Relaxed structures: Fm-3m Ca(100) on Fm-3m CaS(100)

5 cells of Ca(100) on 5 of CaS(100), with [03-1] along [01-3]; the film is strained by +2.3% and +2.3% in the plane and −3.8% along its normal. The learned potential PET-MAD placed the film on the substrate, for up to three pairs of terminations. DFT then relaxed up to 6 Å on each side of the interface, with the rest of the substrate held and the rest of the film rigid, and the same atoms of each slab alone.

The interface (Ca60S35), relaxed in r2SCAN+rVV10:
95
Lattice="4.0193 8.0386 0 -8.0386 4.0193 0 0 0 44.8" pbc="T T F"
S -2.006 2.008 6.95
S -6.026 6.027 6.95
S -2.006 6.027 6.95
S 2.013 6.027 6.95
S -2.006 10.046 6.95
Ca -4.016 4.017 7.031
Ca 0.003 4.017 7.031
Ca -4.016 8.036 7.031
Ca 0.003 8.036 7.031
Ca -4.016 12.055 7.031
S 0 -0.001 9.824
Ca -2.007 2.009 9.79
S -4.019 4.019 9.824
S 0 4.019 9.824
Ca -6.027 6.028 9.79
Ca -2.007 6.028 9.79
Ca 2.012 6.028 9.79
S -4.019 8.038 9.824
S 0 8.038 9.824
Ca -2.007 10.047 9.79
Ca 0 0 12.647
S -2.01 2.01 12.647
Ca -4.019 4.019 12.647
Ca 0 4.019 12.647
S -6.029 6.029 12.647
S -2.01 6.029 12.647
S 2.01 6.029 12.647
Ca -4.019 8.039 12.647
Ca 0 8.039 12.647
S -2.01 10.048 12.647
S 0 0 15.489
Ca -2.01 2.01 15.489
S -4.019 4.019 15.489
S 0 4.019 15.489
Ca -6.029 6.029 15.489
Ca -2.01 6.029 15.489
Ca 2.01 6.029 15.489
S -4.019 8.039 15.489
S 0 8.039 15.489
Ca -2.01 10.048 15.489
Ca 0 0 18.331
S -2.01 2.01 18.331
Ca -4.019 4.019 18.331
Ca 0 4.019 18.331
S -6.029 6.029 18.331
S -2.01 6.029 18.331
S 2.01 6.029 18.331
Ca -4.019 8.039 18.331
Ca 0 8.039 18.331
S -2.01 10.048 18.331
Ca -2.013 2.006 21.152
S -8.037 4.018 21.158
S -4.019 4.024 21.172
S -0.006 4.023 21.17
Ca -6.031 6.035 21.157
Ca -2.012 6.03 21.163
Ca 2.011 6.027 21.156
S -4.014 8.038 21.181
S -0.005 8.034 21.18
Ca -2.006 10.049 21.162
S -2.016 2 23.983
Ca -4.013 4.032 23.973
Ca -0.013 4.035 23.973
S -6.038 6.039 24.004
S -2.016 6.026 24.048
S 2.019 6.025 24.001
Ca -4.003 8.03 23.995
Ca -0.019 8.025 23.994
S -2.001 10.058 24.028
Ca -4.015 12.054 23.951
Ca -2.009 1.765 26.754
Ca 2.227 5.997 26.788
Ca -6.351 6.137 26.792
Ca -1.882 10.379 26.844
Ca -2.067 5.876 26.937
Ca -4.095 11.894 29.729
Ca 0.526 5.069 29.837
Ca -2.73 3.079 29.946
Ca -1.57 8.404 29.877
Ca -4.754 6.23 29.952
Ca 0.289 2.515 32.545
Ca -5.338 3.319 32.545
Ca -2.123 5.73 32.545
Ca 1.092 8.142 32.545
Ca -4.535 8.946 32.545
Ca -2.524 2.912 35.21
Ca 0.692 5.324 35.21
Ca -4.935 6.128 35.21
Ca -1.72 8.539 35.21
Ca -4.131 11.755 35.21
Ca 0.293 2.507 37.823
Ca -5.333 3.311 37.823
Ca -2.118 5.723 37.823
Ca 1.097 8.135 37.823
Ca -4.53 8.938 37.823

The strained slab of Fm-3m Ca(100) alone (Ca25), relaxed in r2SCAN+rVV10:
25
Lattice="4.0193 8.0386 0 -8.0386 4.0193 0 0 0 24" pbc="T T F"
Ca 0.292 2.513 6.737
Ca -5.339 3.318 6.735
Ca -2.119 5.726 6.733
Ca 1.098 8.143 6.735
Ca -4.534 8.943 6.737
Ca -2.529 2.921 9.33
Ca 0.688 5.333 9.332
Ca -4.938 6.135 9.333
Ca -1.724 8.547 9.331
Ca -4.136 11.761 9.332
Ca 0.284 2.522 11.988
Ca -5.343 3.326 11.988
Ca -2.127 5.738 11.988
Ca 1.088 8.149 11.988
Ca -4.539 8.953 11.988
Ca -2.528 2.919 14.653
Ca 0.688 5.331 14.653
Ca -4.939 6.135 14.653
Ca -1.724 8.546 14.653
Ca -4.136 11.762 14.653
Ca 0.289 2.515 17.267
Ca -5.338 3.319 17.267
Ca -2.122 5.73 17.267
Ca 1.093 8.142 17.267
Ca -4.534 8.946 17.267
